Relaxed surfaces of TeMg4Se2S (R3m)

Miller indices refer to the conventional cell with roughly a = 3.9 Å, c = 38.2 Å. A slab's termination, or an adsorbate's site, needn't be the most stable one. Unless it was free, the lattice is the bulk crystal's, which may come from another functional.

A (01-18) slab (16 Mg, 4 S, 8 Se and 4 Te atoms), relaxed in r2SCAN+rVV10 with the first 16 atoms held:
32
Lattice="3.9078 0 0 0 15.642 0 0 0 22.8446" pbc="T T F"
Mg 1.954 1.832 9.924
S 0 -0.001 10.011
Te 0 3.953 10.041
Se 0 8 10.138
Mg 1.954 9.935 10.124
Se 0 11.869 10.109
Mg 1.954 13.804 10.094
Mg 1.954 6.071 10.156
Mg 0 15.521 12.688
Te 1.954 2 12.805
S 1.954 13.688 12.775
Mg 0 4.118 12.92
Se 1.954 6.048 12.902
Mg 0 7.983 12.888
Se 1.954 9.916 12.873
Mg 0 11.851 12.858
Te 1.954 5.946 6.967
S 1.954 1.881 7.336
Mg 0 3.768 7.299
Se 1.954 13.78 7.304
Se 1.954 9.94 7.354
Mg 0 0.059 7.507
Mg 0 8.029 7.466
Mg 0 11.861 7.51
Mg 1.954 13.59 15.339
Mg 1.954 9.957 15.434
S 0 11.801 15.442
Mg 1.954 6.06 15.51
Mg 1.954 2.143 15.59
Se 0 4.112 15.691
Se 0 8.011 15.68
Te 0 15.637 15.888

A (11-20) slab (24 Mg, 6 S, 12 Se and 6 Te atoms), relaxed in r2SCAN+rVV10 with the first 16 atoms held:
48
Lattice="6.7686 0 0 2.2562 12.7759 0 0 0 24.0896" pbc="T T F"
Te 6.769 0.032 11.068
Mg 4.512 1.828 11.068
Se 2.256 3.394 11.068
Mg 6.769 4.966 11.068
Se 4.512 6.537 11.068
Mg 2.256 8.109 11.068
S 6.769 9.561 11.068
Mg 4.512 11.008 11.068
Te 3.384 0.032 13.022
Mg 1.128 1.828 13.022
Se 5.64 3.394 13.022
Mg 3.384 4.966 13.022
Se 7.897 6.537 13.022
Mg 5.64 8.109 13.022
S 3.384 9.561 13.022
Mg 7.897 11.008 13.022
Te 2.269 12.774 6.699
Se 2.207 3.451 7.089
Mg 4.402 1.863 7.249
Se 4.504 6.581 7.195
S 6.836 9.525 7.355
Mg 4.708 10.925 7.393
Mg 6.719 5.01 7.457
Mg 2.244 8.12 7.568
Mg 1.047 1.741 8.718
Mg 8.004 11.166 8.84
Te 3.375 0.084 9.048
Se 5.625 3.322 9.042
Mg 3.371 4.933 8.962
Mg 5.659 8.095 9.082
S 3.411 9.634 9.118
Se 7.907 6.494 9.176
Se 4.523 6.494 14.914
Te 6.76 0.084 15.042
Se 2.241 3.322 15.048
Mg 2.275 8.095 15.008
S 6.795 9.634 14.972
Mg 6.756 4.933 15.127
Mg 4.62 11.166 15.249
Mg 4.431 1.741 15.372
Mg 5.629 8.12 16.521
Mg 3.335 5.01 16.632
S 3.451 9.525 16.734
Mg 8.093 10.925 16.697
Mg 1.017 1.863 16.841
Se 7.888 6.581 16.895
Se 5.591 3.451 17.001
Te 5.653 12.774 17.39

A (01-15) slab (32 Mg, 8 S, 16 Se and 8 Te atoms), relaxed in r2SCAN+rVV10 with the first 22 atoms held:
64
Lattice="7.8157 0 0 1.9539 13.9656 0 0 0 26.7039" pbc="T T F"
Mg 1.954 6.962 11.454
Mg 5.862 6.962 11.454
Se 3.908 5.069 11.851
Se 7.816 5.069 11.851
Mg 1.954 3.176 12.249
Mg 5.862 3.176 12.249
Se 3.908 1.283 12.646
Se 7.816 1.283 12.646
Mg 3.908 13.36 13.045
Mg 7.816 13.36 13.045
Te 1.954 11.261 13.352
Te 5.862 11.261 13.352
Mg 3.908 9.159 13.657
Mg 7.816 9.159 13.657
S 1.954 7.38 14.105
S 5.862 7.38 14.105
Mg 3.908 5.595 14.55
Mg 7.816 5.595 14.55
Se 1.954 3.702 14.947
Se 5.862 3.702 14.947
Mg 3.908 1.81 15.345
Mg 7.816 1.81 15.345
Te 1.961 13.367 6.438
Mg 3.684 11.549 7.656
Mg 8.049 11.551 7.654
S 5.871 10.088 7.969
S 1.958 9.786 8.159
Se 5.862 6.39 8.74
Mg 3.912 8.168 8.67
Mg 7.805 8.176 8.663
Se 1.949 6.313 8.758
Mg 7.822 0.711 8.993
Mg 3.889 4.492 9.291
Mg 7.83 4.499 9.341
Se 1.945 2.619 9.446
Se 5.865 2.666 9.438
Mg 3.912 0.942 10.033
Te 3.918 12.759 10.148
Te 7.817 12.785 10.139
Mg 5.869 10.611 10.498
Mg 1.96 10.528 10.612
S 3.914 8.769 11.098
S 7.81 8.778 11.095
Se 3.898 13.837 15.707
Se 7.824 13.828 15.711
Mg 5.858 12.009 16.197
Mg 1.949 11.949 16.314
Mg 1.95 7.662 16.627
Te 3.896 9.826 16.582
Te 7.819 9.8 16.591
S 7.829 6.022 17.182
S 3.899 6.072 17.168
Mg 5.842 4.298 17.42
Mg 1.975 4.3 17.463
Mg 5.855 7.837 17.591
Se 3.914 2.468 18.049
Se 7.815 2.373 18.078
Mg 1.95 0.588 18.22
Mg 5.871 0.58 18.226
Se 5.858 12.846 18.85
Se 1.947 12.466 19
Mg 4.139 10.896 19.17
Mg 7.576 10.894 19.172
Te 5.855 8.98 20.227

A (0 1 -1 11) slab (40 Mg, 10 S, 20 Se and 10 Te atoms), relaxed in r2SCAN+rVV10 with the first 30 atoms held:
80
Lattice="7.8157 0 0 1.9539 17.8104 0 0 0 26.4583" pbc="T T F"
Mg 3.908 7.389 11.169
Mg 7.816 7.389 11.169
S 1.954 9.216 11.372
S 5.862 9.216 11.372
Mg 3.908 11.04 11.57
Mg 7.816 11.04 11.57
Te 1.954 13.118 12.015
Te 5.862 13.118 12.015
Mg 3.908 15.192 12.458
Mg 7.816 15.192 12.458
Se 1.954 17.101 12.739
Se 5.862 17.101 12.739
Mg 1.954 1.205 13.025
Mg 5.862 1.205 13.025
Se 3.908 3.117 13.311
Se 7.816 3.117 13.311
Mg 1.954 5.031 13.596
Mg 5.862 5.031 13.596
S 3.908 6.859 13.799
S 7.816 6.859 13.799
Mg 1.954 8.683 13.998
Mg 5.862 8.683 13.998
Te 3.908 10.76 14.443
Te 7.816 10.76 14.443
Mg 1.954 12.834 14.885
Mg 5.862 12.834 14.885
Se 3.908 14.743 15.167
Se 7.816 14.743 15.167
Mg 1.954 16.657 15.453
Mg 5.862 16.657 15.453
Te 7.816 0.583 6.642
Mg 1.73 2.413 7.721
Mg 6.085 2.409 7.73
Se 3.907 3.925 7.767
Se 7.815 4.339 7.926
Mg 1.966 6.023 8.406
Mg 5.85 6.025 8.405
Se 3.907 7.8 8.409
Se 7.816 7.913 8.438
Mg 1.942 9.737 8.933
Mg 5.877 9.734 8.933
S 3.911 11.459 9.017
S 7.821 11.535 9.019
Te 3.939 15.45 9.25
Mg 5.879 13.338 9.26
Mg 1.94 13.375 9.288
Te 7.788 15.528 9.341
Mg 1.97 17.534 9.323
Mg 5.84 17.411 10.136
Se 1.964 1.575 10.247
Se 5.85 1.597 10.257
Mg 3.911 3.495 10.478
Mg 7.806 3.573 10.603
Se 1.969 5.437 10.944
Se 5.846 5.449 10.946
Se 1.937 0.782 15.636
Se 5.88 0.771 15.634
Mg 3.918 2.664 15.933
Mg 7.813 2.77 16.056
S 1.926 4.587 16.237
S 5.885 4.564 16.231
Mg 7.831 6.454 16.296
Mg 3.896 6.329 17.043
Te 5.892 8.337 17.099
Te 1.922 8.393 17.161
Mg 3.916 10.455 17.202
Mg 7.804 10.49 17.23
Se 1.954 12.428 17.637
Se 5.853 12.358 17.633
Mg 3.92 14.281 17.716
Mg 7.799 14.277 17.716
Mg 1.977 0.261 18.156
Mg 5.837 0.258 18.157
Se 5.862 16.149 18.189
Se 1.954 16.291 18.206
S 3.909 1.942 18.43
S 7.817 2.374 18.599
Mg 2.154 3.743 18.667
Mg 5.662 3.747 18.663
Te 3.907 5.545 19.756

A (01-15) slab (32 Mg, 8 S, 16 Se and 8 Te atoms), relaxed in r2SCAN+rVV10 with the first 22 atoms held:
64
Lattice="7.8157 0 0 1.9539 13.9656 0 0 0 26.7039" pbc="T T F"
Mg 1.954 5.059 11.267
Mg 5.862 5.059 11.267
S 3.908 3.279 11.715
S 7.816 3.279 11.715
Mg 1.954 1.495 12.16
Mg 5.862 1.495 12.16
Se 1.954 13.567 12.557
Se 5.862 13.567 12.557
Mg 3.908 11.675 12.955
Mg 7.816 11.675 12.955
Se 1.954 9.781 13.352
Se 5.862 9.781 13.352
Mg 3.908 7.893 13.752
Mg 7.816 7.893 13.752
Te 1.954 5.794 14.058
Te 5.862 5.794 14.058
Mg 3.908 3.692 14.363
Mg 7.816 3.692 14.363
S 1.954 1.912 14.811
S 5.862 1.912 14.811
Mg 3.908 0.128 15.256
Mg 7.816 0.128 15.256
Te 5.859 7.875 7.032
Se 5.857 12.072 6.956
Te 1.95 8.771 7.347
Mg 4.268 10.24 7.602
Mg 7.449 10.242 7.605
Mg 3.969 6.236 8.32
Mg 7.756 6.244 8.317
S 1.953 4.634 8.705
S 5.854 4.453 8.782
Mg 3.935 2.763 9.281
Mg 7.797 2.78 9.257
Se 5.893 0.894 9.438
Se 1.937 0.964 9.423
Mg 5.864 13.01 9.364
Mg 1.966 13.129 10.011
Mg 1.949 9.269 10.218
Se 3.893 11.14 10.18
Se 7.822 11.12 10.186
Mg 5.866 9.344 10.782
Te 3.913 7.272 10.895
Te 7.808 7.254 10.899
Se 3.929 12.148 15.567
Se 7.797 12.165 15.563
Mg 1.944 10.329 15.971
Mg 5.87 10.256 16.151
Se 7.792 8.365 16.449
Se 3.946 8.339 16.461
Mg 5.838 6.358 16.751
Mg 1.903 2.384 17.289
Mg 5.9 2.368 17.316
Mg 1.971 6.531 17.381
Te 3.91 4.342 17.47
Te 7.795 4.47 17.496
S 7.82 0.681 17.734
S 3.907 0.563 17.794
Mg 3.925 12.892 18.028
Mg 7.785 12.876 18.035
Se 1.956 11.261 18.689
Se 5.872 10.773 18.837
Mg 3.635 9.293 18.907
Mg 8.106 9.279 18.901
Se 1.972 7.582 19.751

A (0 1 -1 11) slab (40 Mg, 10 S, 20 Se and 10 Te atoms), relaxed in r2SCAN+rVV10 with the first 28 atoms held:
80
Lattice="7.8157 0 0 1.9539 17.8104 0 0 0 26.4583" pbc="T T F"
Te 3.908 12.064 11.291
Te 7.816 12.064 11.291
Mg 1.954 14.139 11.734
Mg 5.862 14.139 11.734
Se 3.908 16.048 12.015
Se 7.816 16.048 12.015
Mg 3.908 0.151 12.301
Mg 7.816 0.151 12.301
Se 1.954 2.064 12.587
Se 5.862 2.064 12.587
Mg 3.908 3.977 12.872
Mg 7.816 3.977 12.872
S 1.954 5.805 13.075
S 5.862 5.805 13.075
Mg 3.908 7.629 13.274
Mg 7.816 7.629 13.274
Te 1.954 9.706 13.719
Te 5.862 9.706 13.719
Mg 3.908 11.781 14.161
Mg 7.816 11.781 14.161
Se 1.954 13.69 14.443
Se 5.862 13.69 14.443
Mg 3.908 15.604 14.729
Mg 7.816 15.604 14.729
Se 1.954 17.516 15.014
Se 5.862 17.516 15.014
Mg 1.954 1.619 15.3
Mg 5.862 1.619 15.3
Se 5.851 3.278 6.962
Se 1.941 6.527 7.628
Mg 4.182 5.054 7.666
Mg 7.518 5.055 7.664
Se 5.845 7.049 7.76
Mg 3.864 8.736 8.286
Mg 7.855 8.661 8.28
S 1.897 10.322 8.346
S 5.837 10.544 8.325
Te 2 14.404 8.476
Te 5.941 14.646 8.514
Mg 7.826 12.329 8.57
Mg 4.107 12.471 8.599
Mg 5.853 2.417 9.419
Mg 3.916 16.467 9.356
Mg 7.877 16.497 9.395
Se 7.849 0.519 9.557
Se 3.894 0.551 9.587
Mg 1.971 2.327 10.031
Se 3.879 4.335 10.171
Se 7.846 4.307 10.162
Mg 1.948 6.223 10.352
Mg 5.852 6.299 10.518
S 3.894 8.1 10.726
S 7.805 8.08 10.732
Mg 5.857 9.965 10.828
Mg 1.94 9.926 10.896
S 3.885 3.526 15.542
S 7.839 3.532 15.545
Mg 1.954 5.297 15.63
Mg 5.864 5.27 16.048
Te 3.91 7.351 16.235
Te 7.813 7.365 16.241
Mg 5.861 9.602 16.477
Se 3.92 11.38 16.921
Se 7.804 11.403 16.931
Mg 1.951 13.31 17.018
Mg 5.863 13.308 17.041
Mg 1.958 9.479 17.185
Se 3.905 15.145 17.499
Se 7.817 15.226 17.502
Mg 1.992 17.09 17.534
Mg 5.824 17.088 17.533
S 1.955 1.024 17.796
S 5.863 1.19 17.838
Mg 3.912 2.822 18.015
Mg 7.813 2.823 18.017
Mg 3.538 6.584 18.913
Mg 8.189 6.586 18.915
Te 5.864 4.981 19.042
Te 1.955 4.296 19.354
Se 1.957 8.463 19.567

A (01-18) slab (24 Mg, 6 S, 12 Se and 6 Te atoms), relaxed in r2SCAN+rVV10 with the first 16 atoms held:
48
Lattice="3.9078 0 0 0 15.642 0 0 0 28.373" pbc="T T F"
Mg 0 15.521 12.688
Te 1.954 2 12.805
S 1.954 13.688 12.775
Mg 0 4.118 12.92
Se 1.954 6.048 12.902
Mg 0 7.983 12.888
Se 1.954 9.916 12.873
Mg 0 11.851 12.858
S 0 11.736 15.539
Mg 1.954 13.568 15.453
Te 0 0.047 15.57
Se 0 7.964 15.637
Mg 1.954 9.898 15.622
Mg 1.954 2.165 15.685
Se 0 4.095 15.667
Mg 1.954 6.03 15.652
Te 1.954 5.955 6.885
Mg 0 3.764 7.34
Se 1.954 9.961 7.325
Se 1.954 13.786 7.338
S 1.954 1.872 7.373
Mg 0 8.049 7.446
Mg 0 0.061 7.585
Mg 0 11.87 7.561
Mg 1.954 1.835 9.935
Mg 1.954 6.095 9.923
Te 0 4.017 10.064
Se 0 7.977 10.107
Mg 1.954 9.922 10.065
Mg 1.954 13.781 10.08
S 0 15.624 10.103
Se 0 11.846 10.171
Se 1.954 6.003 18.298
S 1.954 9.832 18.298
Se 1.954 2.128 18.379
Mg 0 4.077 18.44
Mg 0 7.957 18.361
Te 1.954 13.697 18.359
Mg 0 0.203 18.529
Mg 0 11.604 18.453
Mg 1.954 6.049 20.875
S 0 7.88 20.93
Mg 1.954 9.661 20.855
Mg 1.954 2.156 20.993
Mg 1.954 13.877 21.121
Se 0 4.113 21.178
Se 0 0.216 21.255
Te 0 11.705 21.501
